Relaxed structures: P-6m2 GaSe(0001) on F-43m AgI(110)

10 cells of GaSe(0001) on 4 of AgI(110), with [10-10] along [001]; the film is strained by +0.0% and −2.0% in the plane and +0.8% along its normal. The learned potential PET-MAD placed the film on the substrate, for up to three pairs of terminations. DFT then relaxed up to 6 Å on each side of the interface, with the rest of the substrate held and the rest of the film rigid, and the same atoms of each slab alone.

The interface (32 Ag, 80 Ga, 32 I and 80 Se atoms), relaxed in r2SCAN+rVV10:
224
Lattice="0 6.5123 0 -18.4195 0 0 0 0 64" pbc="T T F"
I -14.21 1.716 7.679
I -9.605 1.716 7.679
I -5 1.716 7.679
I -0.395 1.716 7.679
Ag -16.55 2.559 9.009
Ag -11.945 2.559 9.009
Ag -7.34 2.559 9.009
Ag -2.736 2.559 9.009
Ag -18.146 0.201 9.905
Ag -13.541 0.201 9.905
Ag -8.937 0.201 9.905
Ag -4.332 0.201 9.905
I -15.935 5.031 10.186
I -11.331 5.031 10.186
I -6.726 5.031 10.186
I -2.121 5.031 10.186
I -13.815 1.628 12.385
I -9.21 1.628 12.385
I -4.605 1.628 12.385
I 0 1.628 12.385
Ag -16.117 3.256 12.385
Ag -11.512 3.256 12.385
Ag -6.907 3.256 12.385
Ag -2.302 3.256 12.385
Ag -13.815 0 14.687
Ag -9.21 0 14.687
Ag -4.605 0 14.687
Ag 0 0 14.687
I -16.117 4.884 14.687
I -11.512 4.884 14.687
I -6.907 4.884 14.687
I -2.302 4.884 14.687
I -13.815 1.628 16.99
I -9.21 1.628 16.99
I -4.605 1.628 16.99
I 0 1.628 16.99
Ag -16.117 3.256 16.99
Ag -11.512 3.256 16.99
Ag -6.907 3.256 16.99
Ag -2.302 3.256 16.99
Ag -13.815 0 19.292
Ag -9.21 0 19.292
Ag -4.605 0 19.292
Ag 0 0 19.292
I -16.117 4.884 19.292
I -11.512 4.884 19.292
I -6.907 4.884 19.292
I -2.302 4.884 19.292
I -18.188 1.682 21.54
I -13.573 1.717 21.516
I -8.955 1.783 21.471
I -4.381 1.751 21.497
Ag -15.791 3.386 21.679
Ag -11.176 3.421 21.73
Ag -1.948 3.4 21.704
Ag -6.545 3.474 21.768
Ag -9.614 5.809 22.548
Ag -14.208 5.747 22.626
Ag -0.314 5.709 22.699
Ag -4.952 5.812 22.695
I -11.844 4.948 23.925
I -2.63 4.888 23.935
I -7.283 5.029 23.923
I -16.42 4.802 23.965
Se -18.263 3.231 27.289
Se -14.571 3.23 27.29
Se -10.883 3.21 27.306
Se -7.205 3.197 27.314
Se -3.529 3.208 27.311
Se -16.419 6.503 27.319
Se -12.74 6.489 27.309
Se -9.052 6.472 27.287
Se -5.359 6.471 27.286
Se -1.674 6.49 27.308
Ga -16.418 2.147 28.477
Ga -12.736 2.132 28.479
Ga -9.05 2.108 28.483
Ga -5.363 2.105 28.485
Ga -1.675 2.131 28.481
Ga -18.258 5.384 28.475
Ga -14.578 5.383 28.474
Ga -10.891 5.376 28.466
Ga -7.206 5.37 28.459
Ga -3.521 5.376 28.468
Ga -16.416 2.127 30.905
Ga -12.733 2.123 30.907
Ga -9.049 2.119 30.909
Ga -5.364 2.118 30.91
Ga -1.68 2.124 30.908
Ga -18.258 5.377 30.905
Ga -14.575 5.377 30.904
Ga -10.89 5.378 30.9
Ga -7.206 5.379 30.897
Ga -3.523 5.378 30.901
Se -18.258 3.221 32.077
Se -14.574 3.221 32.077
Se -10.89 3.221 32.077
Se -7.207 3.221 32.077
Se -3.523 3.221 32.077
Se -16.416 6.477 32.077
Se -12.732 6.477 32.077
Se -9.049 6.477 32.077
Se -5.365 6.477 32.077
Se -1.681 6.477 32.077
Se -18.257 1.059 35.37
Se -14.573 1.059 35.37
Se -10.889 1.059 35.37
Se -7.205 1.059 35.37
Se -3.522 1.059 35.37
Se -16.415 4.315 35.37
Se -12.731 4.315 35.37
Se -9.047 4.315 35.37
Se -5.364 4.315 35.37
Se -1.68 4.315 35.37
Ga -18.257 3.217 36.547
Ga -14.573 3.217 36.547
Ga -10.889 3.217 36.547
Ga -7.206 3.217 36.547
Ga -3.522 3.217 36.547
Ga -16.415 6.473 36.547
Ga -12.731 6.473 36.547
Ga -9.047 6.473 36.547
Ga -5.364 6.473 36.547
Ga -1.68 6.473 36.547
Ga -18.259 3.217 38.979
Ga -14.575 3.217 38.979
Ga -10.891 3.217 38.979
Ga -7.207 3.217 38.979
Ga -3.523 3.217 38.979
Ga -16.417 6.473 38.979
Ga -12.733 6.473 38.979
Ga -9.049 6.473 38.979
Ga -5.365 6.473 38.979
Ga -1.681 6.473 38.979
Se -18.259 1.059 40.156
Se -14.575 1.059 40.156
Se -10.891 1.059 40.156
Se -7.207 1.059 40.156
Se -3.523 1.059 40.156
Se -16.417 4.315 40.156
Se -12.733 4.315 40.156
Se -9.049 4.315 40.156
Se -5.365 4.315 40.156
Se -1.681 4.315 40.156
Se -18.257 3.221 43.451
Se -14.573 3.221 43.451
Se -10.89 3.221 43.451
Se -7.206 3.221 43.451
Se -3.522 3.221 43.451
Se -16.415 6.477 43.451
Se -12.732 6.477 43.451
Se -9.048 6.477 43.451
Se -5.364 6.477 43.451
Se -1.68 6.477 43.451
Ga -16.415 2.123 44.625
Ga -12.732 2.123 44.625
Ga -9.048 2.123 44.625
Ga -5.364 2.123 44.625
Ga -1.68 2.123 44.625
Ga -18.257 5.379 44.625
Ga -14.573 5.379 44.625
Ga -10.889 5.379 44.625
Ga -7.206 5.379 44.625
Ga -3.522 5.379 44.625
Ga -16.416 2.123 47.058
Ga -12.732 2.123 47.058
Ga -9.048 2.123 47.058
Ga -5.364 2.123 47.058
Ga -1.681 2.123 47.058
Ga -18.258 5.379 47.058
Ga -14.574 5.379 47.058
Ga -10.89 5.379 47.058
Ga -7.206 5.379 47.058
Ga -3.522 5.379 47.058
Se -18.258 3.221 48.232
Se -14.574 3.221 48.232
Se -10.89 3.221 48.232
Se -7.207 3.221 48.232
Se -3.523 3.221 48.232
Se -16.416 6.477 48.232
Se -12.732 6.477 48.232
Se -9.049 6.477 48.232
Se -5.365 6.477 48.232
Se -1.681 6.477 48.232
Se -18.257 1.059 51.526
Se -14.573 1.059 51.526
Se -10.889 1.059 51.526
Se -7.205 1.059 51.526
Se -3.522 1.059 51.526
Se -16.415 4.315 51.526
Se -12.731 4.315 51.526
Se -9.047 4.315 51.526
Se -5.364 4.315 51.526
Se -1.68 4.315 51.526
Ga -18.256 3.216 52.701
Ga -14.572 3.216 52.701
Ga -10.888 3.216 52.701
Ga -7.205 3.216 52.701
Ga -3.521 3.216 52.701
Ga -16.414 6.473 52.701
Ga -12.73 6.473 52.701
Ga -9.046 6.473 52.701
Ga -5.362 6.473 52.701
Ga -1.679 6.473 52.701
Ga -18.26 3.22 55.14
Ga -14.576 3.22 55.14
Ga -10.892 3.22 55.14
Ga -7.208 3.22 55.14
Ga -3.524 3.22 55.14
Ga -16.418 6.476 55.14
Ga -12.734 6.476 55.14
Ga -9.05 6.476 55.14
Ga -5.366 6.476 55.14
Ga -1.682 6.476 55.14
Se -18.259 1.062 56.316
Se -14.575 1.062 56.316
Se -10.891 1.062 56.316
Se -7.207 1.062 56.316
Se -3.523 1.062 56.316
Se -16.416 4.318 56.316
Se -12.733 4.318 56.316
Se -9.049 4.318 56.316
Se -5.365 4.318 56.316
Se -1.681 4.318 56.316

The strained slab of P-6m2 GaSe(0001) alone (80 Ga and 80 Se atoms), relaxed in r2SCAN+rVV10:
160
Lattice="0 6.5123 0 -18.4195 0 0 0 0 43.2" pbc="T T F"
Se -18.259 3.22 7.086
Se -14.575 3.22 7.085
Se -10.891 3.219 7.085
Se -7.207 3.22 7.085
Se -3.522 3.219 7.085
Se -16.416 6.478 7.087
Se -12.732 6.475 7.086
Se -9.049 6.475 7.085
Se -5.364 6.476 7.085
Se -1.68 6.476 7.085
Ga -16.418 2.121 8.261
Ga -12.734 2.121 8.262
Ga -9.05 2.121 8.261
Ga -5.365 2.121 8.262
Ga -1.681 2.121 8.262
Ga -18.259 5.378 8.262
Ga -14.575 5.378 8.263
Ga -10.892 5.376 8.262
Ga -7.207 5.377 8.262
Ga -3.523 5.376 8.261
Ga -16.415 2.118 10.7
Ga -12.731 2.119 10.7
Ga -9.048 2.119 10.7
Ga -5.362 2.119 10.7
Ga -1.68 2.119 10.7
Ga -18.257 5.375 10.7
Ga -14.572 5.375 10.701
Ga -10.89 5.376 10.7
Ga -7.205 5.376 10.7
Ga -3.522 5.376 10.7
Se -18.258 3.218 11.876
Se -14.574 3.218 11.876
Se -10.89 3.218 11.876
Se -7.206 3.218 11.876
Se -3.522 3.218 11.876
Se -16.416 6.474 11.876
Se -12.732 6.474 11.876
Se -9.048 6.474 11.876
Se -5.364 6.474 11.876
Se -1.68 6.474 11.876
Se -18.257 1.057 15.169
Se -14.573 1.057 15.169
Se -10.889 1.057 15.169
Se -7.205 1.057 15.169
Se -3.521 1.057 15.169
Se -16.415 4.313 15.169
Se -12.731 4.313 15.169
Se -9.047 4.313 15.169
Se -5.363 4.313 15.169
Se -1.679 4.313 15.169
Ga -18.257 3.214 16.345
Ga -14.573 3.214 16.345
Ga -10.889 3.214 16.345
Ga -7.205 3.214 16.345
Ga -3.521 3.214 16.345
Ga -16.415 6.471 16.345
Ga -12.731 6.471 16.345
Ga -9.047 6.471 16.345
Ga -5.363 6.471 16.345
Ga -1.679 6.471 16.345
Ga -18.258 3.214 18.778
Ga -14.575 3.214 18.778
Ga -10.891 3.214 18.778
Ga -7.207 3.214 18.778
Ga -3.523 3.214 18.778
Ga -16.416 6.471 18.778
Ga -12.733 6.471 18.778
Ga -9.049 6.471 18.778
Ga -5.365 6.471 18.778
Ga -1.681 6.471 18.778
Se -18.259 1.056 19.955
Se -14.575 1.056 19.955
Se -10.891 1.056 19.955
Se -7.207 1.056 19.955
Se -3.523 1.056 19.955
Se -16.417 4.313 19.955
Se -12.733 4.313 19.955
Se -9.049 4.313 19.955
Se -5.365 4.313 19.955
Se -1.681 4.313 19.955
Se -18.257 3.218 23.25
Se -14.573 3.218 23.25
Se -10.889 3.218 23.25
Se -7.205 3.218 23.25
Se -3.521 3.218 23.25
Se -16.415 6.474 23.25
Se -12.731 6.474 23.25
Se -9.047 6.474 23.25
Se -5.363 6.474 23.25
Se -1.679 6.474 23.25
Ga -16.415 2.121 24.424
Ga -12.731 2.121 24.424
Ga -9.047 2.121 24.424
Ga -5.363 2.121 24.424
Ga -1.679 2.121 24.424
Ga -18.257 5.377 24.424
Ga -14.573 5.377 24.424
Ga -10.889 5.377 24.424
Ga -7.205 5.377 24.424
Ga -3.521 5.377 24.424
Ga -16.416 2.121 26.857
Ga -12.732 2.121 26.857
Ga -9.048 2.121 26.857
Ga -5.364 2.121 26.857
Ga -1.68 2.121 26.857
Ga -18.258 5.377 26.857
Ga -14.574 5.377 26.857
Ga -10.89 5.377 26.857
Ga -7.206 5.377 26.857
Ga -3.522 5.377 26.857
Se -18.258 3.218 28.031
Se -14.574 3.218 28.031
Se -10.89 3.218 28.031
Se -7.206 3.218 28.031
Se -3.522 3.218 28.031
Se -16.416 6.474 28.031
Se -12.732 6.474 28.031
Se -9.048 6.474 28.031
Se -5.364 6.474 28.031
Se -1.68 6.474 28.031
Se -18.257 1.057 31.325
Se -14.573 1.057 31.325
Se -10.889 1.057 31.325
Se -7.205 1.057 31.325
Se -3.521 1.057 31.325
Se -16.415 4.313 31.325
Se -12.731 4.313 31.325
Se -9.047 4.313 31.325
Se -5.363 4.313 31.325
Se -1.679 4.313 31.325
Ga -18.256 3.214 32.5
Ga -14.572 3.214 32.5
Ga -10.888 3.214 32.5
Ga -7.204 3.214 32.5
Ga -3.52 3.214 32.5
Ga -16.414 6.47 32.5
Ga -12.73 6.47 32.5
Ga -9.046 6.47 32.5
Ga -5.362 6.47 32.5
Ga -1.678 6.47 32.5
Ga -18.259 3.217 34.939
Ga -14.575 3.217 34.939
Ga -10.891 3.217 34.939
Ga -7.207 3.217 34.939
Ga -3.523 3.217 34.939
Ga -16.417 6.473 34.939
Ga -12.733 6.473 34.939
Ga -9.049 6.473 34.939
Ga -5.365 6.473 34.939
Ga -1.682 6.473 34.939
Se -18.258 1.06 36.115
Se -14.574 1.06 36.115
Se -10.89 1.06 36.115
Se -7.206 1.06 36.115
Se -3.522 1.06 36.115
Se -16.416 4.316 36.115
Se -12.732 4.316 36.115
Se -9.048 4.316 36.115
Se -5.364 4.316 36.115
Se -1.681 4.316 36.115

The interface (32 Ag, 80 Ga, 32 I and 80 Se atoms), relaxed in r2SCAN+rVV10:
224
Lattice="0 6.5123 0 -18.4195 0 0 0 0 64" pbc="T T F"
I -14.21 1.716 7.663
I -9.605 1.716 7.663
I -5 1.716 7.663
I -0.395 1.716 7.663
Ag -16.55 2.559 8.993
Ag -11.945 2.559 8.993
Ag -7.34 2.559 8.993
Ag -2.736 2.559 8.993
Ag -18.146 0.201 9.889
Ag -13.541 0.201 9.889
Ag -8.937 0.201 9.889
Ag -4.332 0.201 9.889
I -15.935 5.031 10.17
I -11.331 5.031 10.17
I -6.726 5.031 10.17
I -2.121 5.031 10.17
I -13.815 1.628 12.369
I -9.21 1.628 12.369
I -4.605 1.628 12.369
I 0 1.628 12.369
Ag -16.117 3.256 12.369
Ag -11.512 3.256 12.369
Ag -6.907 3.256 12.369
Ag -2.302 3.256 12.369
Ag -13.815 0 14.671
Ag -9.21 0 14.671
Ag -4.605 0 14.671
Ag 0 0 14.671
I -16.117 4.884 14.671
I -11.512 4.884 14.671
I -6.907 4.884 14.671
I -2.302 4.884 14.671
I -13.815 1.628 16.974
I -9.21 1.628 16.974
I -4.605 1.628 16.974
I 0 1.628 16.974
Ag -16.117 3.256 16.974
Ag -11.512 3.256 16.974
Ag -6.907 3.256 16.974
Ag -2.302 3.256 16.974
Ag -13.815 0 19.276
Ag -9.21 0 19.276
Ag -4.605 0 19.276
Ag 0 0 19.276
I -16.117 4.884 19.276
I -11.512 4.884 19.276
I -6.907 4.884 19.276
I -2.302 4.884 19.276
I -13.567 1.795 21.448
I -18.176 1.744 21.485
I -8.982 1.699 21.517
I -4.37 1.691 21.52
Ag -15.784 3.445 21.737
Ag -6.569 3.39 21.667
Ag -1.975 3.405 21.689
Ag -11.126 3.453 21.732
Ag -14.19 5.822 22.532
Ag -0.37 5.761 22.59
Ag -4.956 5.724 22.67
Ag -9.526 5.772 22.767
I -2.606 4.874 23.937
I -16.434 5.006 23.919
I -11.888 4.97 23.911
I -7.205 4.799 23.96
Se -16.078 3.162 27.319
Se -12.401 3.167 27.319
Se -8.719 3.188 27.306
Se -5.027 3.196 27.296
Se -1.338 3.179 27.308
Se -17.928 6.439 27.303
Se -14.237 6.432 27.292
Se -10.548 6.447 27.309
Se -6.869 6.464 27.33
Se -3.193 6.458 27.325
Ga -17.925 2.078 28.49
Ga -14.238 2.067 28.491
Ga -10.552 2.085 28.491
Ga -6.869 2.109 28.486
Ga -3.19 2.103 28.487
Ga -16.08 5.333 28.469
Ga -12.396 5.336 28.472
Ga -8.713 5.345 28.483
Ga -5.03 5.347 28.486
Ga -1.346 5.34 28.479
Ga -17.922 2.083 30.917
Ga -14.238 2.081 30.917
Ga -10.554 2.084 30.917
Ga -6.87 2.089 30.915
Ga -3.187 2.088 30.915
Ga -16.08 5.342 30.906
Ga -12.396 5.342 30.908
Ga -8.712 5.34 30.913
Ga -5.028 5.339 30.915
Ga -1.344 5.34 30.911
Se -16.08 3.183 32.086
Se -12.396 3.183 32.086
Se -8.712 3.183 32.086
Se -5.028 3.183 32.086
Se -1.344 3.183 32.086
Se -17.922 6.44 32.086
Se -14.238 6.44 32.086
Se -10.554 6.44 32.086
Se -6.87 6.44 32.086
Se -3.186 6.44 32.086
Se -17.92 2.089 35.381
Se -14.236 2.089 35.381
Se -10.553 2.089 35.381
Se -6.869 2.089 35.381
Se -3.185 2.089 35.381
Se -16.078 5.345 35.381
Se -12.395 5.345 35.381
Se -8.711 5.345 35.381
Se -5.027 5.345 35.381
Se -1.343 5.345 35.381
Ga -16.078 0.992 36.555
Ga -12.395 0.992 36.555
Ga -8.711 0.992 36.555
Ga -5.027 0.992 36.555
Ga -1.343 0.992 36.555
Ga -17.92 4.248 36.555
Ga -14.236 4.248 36.555
Ga -10.553 4.248 36.555
Ga -6.869 4.248 36.555
Ga -3.185 4.248 36.555
Ga -16.079 0.991 38.988
Ga -12.395 0.991 38.988
Ga -8.711 0.991 38.988
Ga -5.027 0.991 38.988
Ga -1.343 0.991 38.988
Ga -17.921 4.247 38.988
Ga -14.237 4.247 38.988
Ga -10.553 4.247 38.988
Ga -6.869 4.247 38.988
Ga -3.185 4.247 38.988
Se -17.921 2.089 40.162
Se -14.237 2.089 40.162
Se -10.553 2.089 40.162
Se -6.87 2.089 40.162
Se -3.186 2.089 40.162
Se -16.079 5.345 40.162
Se -12.395 5.345 40.162
Se -8.711 5.345 40.162
Se -5.028 5.345 40.162
Se -1.344 5.345 40.162
Se -16.078 3.184 43.456
Se -12.394 3.184 43.456
Se -8.71 3.184 43.456
Se -5.027 3.184 43.456
Se -1.343 3.184 43.456
Se -17.92 6.44 43.456
Se -14.236 6.44 43.456
Se -10.553 6.44 43.456
Se -6.869 6.44 43.456
Se -3.185 6.44 43.456
Ga -17.92 2.085 44.632
Ga -14.236 2.085 44.632
Ga -10.553 2.085 44.632
Ga -6.869 2.085 44.632
Ga -3.185 2.085 44.632
Ga -16.078 5.341 44.632
Ga -12.394 5.341 44.632
Ga -8.71 5.341 44.632
Ga -5.027 5.341 44.632
Ga -1.343 5.341 44.632
Ga -17.922 2.085 47.065
Ga -14.238 2.085 47.065
Ga -10.554 2.085 47.065
Ga -6.87 2.085 47.065
Ga -3.186 2.085 47.065
Ga -16.08 5.341 47.065
Ga -12.396 5.341 47.065
Ga -8.712 5.341 47.065
Ga -5.028 5.341 47.065
Ga -1.344 5.341 47.065
Se -16.08 3.183 48.242
Se -12.396 3.183 48.242
Se -8.712 3.183 48.242
Se -5.028 3.183 48.242
Se -1.344 3.183 48.242
Se -17.922 6.44 48.242
Se -14.238 6.44 48.242
Se -10.554 6.44 48.242
Se -6.87 6.44 48.242
Se -3.186 6.44 48.242
Se -17.92 2.089 51.537
Se -14.236 2.089 51.537
Se -10.553 2.089 51.537
Se -6.869 2.089 51.537
Se -3.185 2.089 51.537
Se -16.078 5.345 51.537
Se -12.395 5.345 51.537
Se -8.711 5.345 51.537
Se -5.027 5.345 51.537
Se -1.343 5.345 51.537
Ga -16.077 0.991 52.712
Ga -12.393 0.991 52.712
Ga -8.71 0.991 52.712
Ga -5.026 0.991 52.712
Ga -1.342 0.991 52.712
Ga -17.919 4.247 52.712
Ga -14.235 4.247 52.712
Ga -10.552 4.247 52.712
Ga -6.868 4.247 52.712
Ga -3.184 4.247 52.712
Ga -16.081 0.993 55.151
Ga -12.397 0.993 55.151
Ga -8.713 0.993 55.151
Ga -5.029 0.993 55.151
Ga -1.345 0.993 55.151
Ga -17.922 4.249 55.151
Ga -14.239 4.249 55.151
Ga -10.555 4.249 55.151
Ga -6.871 4.249 55.151
Ga -3.187 4.249 55.151
Se -17.922 2.091 56.328
Se -14.238 2.091 56.328
Se -10.554 2.091 56.328
Se -6.87 2.091 56.328
Se -3.186 2.091 56.328
Se -16.079 5.348 56.328
Se -12.396 5.348 56.328
Se -8.712 5.348 56.328
Se -5.028 5.348 56.328
Se -1.344 5.348 56.328

The strained slab of P-6m2 GaSe(0001) alone (80 Ga and 80 Se atoms), relaxed in r2SCAN+rVV10:
160
Lattice="0 6.5123 0 -18.4195 0 0 0 0 43.2" pbc="T T F"
Se -16.08 3.182 7.083
Se -12.396 3.182 7.084
Se -8.711 3.182 7.083
Se -5.028 3.182 7.084
Se -1.344 3.182 7.083
Se -17.922 6.439 7.084
Se -14.238 6.438 7.083
Se -10.554 6.439 7.083
Se -6.87 6.438 7.083
Se -3.186 6.439 7.083
Ga -17.922 2.082 8.26
Ga -14.239 2.083 8.261
Ga -10.555 2.084 8.261
Ga -6.871 2.083 8.261
Ga -3.187 2.084 8.261
Ga -16.08 5.34 8.261
Ga -12.396 5.34 8.261
Ga -8.713 5.34 8.26
Ga -5.028 5.34 8.26
Ga -1.345 5.34 8.261
Ga -17.919 2.081 10.698
Ga -14.236 2.081 10.699
Ga -10.552 2.081 10.698
Ga -6.868 2.081 10.698
Ga -3.184 2.081 10.698
Ga -16.078 5.337 10.699
Ga -12.393 5.337 10.698
Ga -8.71 5.337 10.698
Ga -5.025 5.337 10.699
Ga -1.342 5.337 10.699
Se -16.078 3.18 11.874
Se -12.394 3.18 11.874
Se -8.71 3.18 11.874
Se -5.026 3.18 11.874
Se -1.343 3.18 11.874
Se -17.92 6.436 11.874
Se -14.236 6.436 11.874
Se -10.552 6.436 11.874
Se -6.868 6.436 11.874
Se -3.184 6.436 11.874
Se -17.919 2.086 15.17
Se -14.235 2.086 15.17
Se -10.551 2.086 15.17
Se -6.867 2.086 15.17
Se -3.183 2.086 15.17
Se -16.076 5.342 15.17
Se -12.393 5.342 15.17
Se -8.709 5.342 15.17
Se -5.025 5.342 15.17
Se -1.341 5.342 15.17
Ga -16.076 0.988 16.343
Ga -12.393 0.988 16.343
Ga -8.709 0.988 16.343
Ga -5.025 0.988 16.343
Ga -1.341 0.988 16.343
Ga -17.919 4.244 16.343
Ga -14.235 4.244 16.343
Ga -10.551 4.244 16.343
Ga -6.867 4.244 16.343
Ga -3.183 4.244 16.343
Ga -16.077 0.988 18.777
Ga -12.393 0.988 18.777
Ga -8.709 0.988 18.777
Ga -5.026 0.988 18.777
Ga -1.342 0.988 18.777
Ga -17.919 4.244 18.777
Ga -14.235 4.244 18.777
Ga -10.551 4.244 18.777
Ga -6.867 4.244 18.777
Ga -3.183 4.244 18.777
Se -17.919 2.085 19.951
Se -14.236 2.085 19.951
Se -10.552 2.085 19.951
Se -6.868 2.085 19.951
Se -3.184 2.085 19.951
Se -16.077 5.342 19.951
Se -12.393 5.342 19.951
Se -8.71 5.342 19.951
Se -5.026 5.342 19.951
Se -1.342 5.342 19.951
Se -16.076 3.18 23.244
Se -12.393 3.18 23.244
Se -8.709 3.18 23.244
Se -5.025 3.18 23.244
Se -1.341 3.18 23.244
Se -17.918 6.436 23.244
Se -14.235 6.436 23.244
Se -10.551 6.436 23.244
Se -6.867 6.436 23.244
Se -3.183 6.436 23.244
Ga -17.918 2.082 24.421
Ga -14.235 2.082 24.421
Ga -10.551 2.082 24.421
Ga -6.867 2.082 24.421
Ga -3.183 2.082 24.421
Ga -16.076 5.338 24.421
Ga -12.393 5.338 24.421
Ga -8.709 5.338 24.421
Ga -5.025 5.338 24.421
Ga -1.341 5.338 24.421
Ga -17.92 2.082 26.853
Ga -14.236 2.082 26.853
Ga -10.552 2.082 26.853
Ga -6.868 2.082 26.853
Ga -3.184 2.082 26.853
Ga -16.078 5.338 26.853
Ga -12.394 5.338 26.853
Ga -8.71 5.338 26.853
Ga -5.026 5.338 26.853
Ga -1.342 5.338 26.853
Se -16.078 3.18 28.03
Se -12.394 3.18 28.03
Se -8.71 3.18 28.03
Se -5.026 3.18 28.03
Se -1.343 3.18 28.03
Se -17.92 6.436 28.03
Se -14.236 6.436 28.03
Se -10.552 6.436 28.03
Se -6.868 6.436 28.03
Se -3.184 6.436 28.03
Se -17.919 2.086 31.325
Se -14.235 2.086 31.325
Se -10.551 2.086 31.325
Se -6.867 2.086 31.325
Se -3.183 2.086 31.325
Se -16.076 5.342 31.325
Se -12.393 5.342 31.325
Se -8.709 5.342 31.325
Se -5.025 5.342 31.325
Se -1.341 5.342 31.325
Ga -16.075 0.987 32.501
Ga -12.392 0.987 32.501
Ga -8.708 0.987 32.501
Ga -5.024 0.987 32.501
Ga -1.34 0.987 32.501
Ga -17.917 4.243 32.501
Ga -14.234 4.243 32.501
Ga -10.55 4.243 32.501
Ga -6.866 4.243 32.501
Ga -3.182 4.243 32.501
Ga -16.079 0.989 34.94
Ga -12.395 0.989 34.94
Ga -8.711 0.989 34.94
Ga -5.027 0.989 34.94
Ga -1.343 0.989 34.94
Ga -17.921 4.245 34.94
Ga -14.237 4.245 34.94
Ga -10.553 4.245 34.94
Ga -6.869 4.245 34.94
Ga -3.185 4.245 34.94
Se -17.92 2.088 36.117
Se -14.236 2.088 36.117
Se -10.552 2.088 36.117
Se -6.868 2.088 36.117
Se -3.184 2.088 36.117
Se -16.078 5.344 36.117
Se -12.394 5.344 36.117
Se -8.71 5.344 36.117
Se -5.026 5.344 36.117
Se -1.342 5.344 36.117
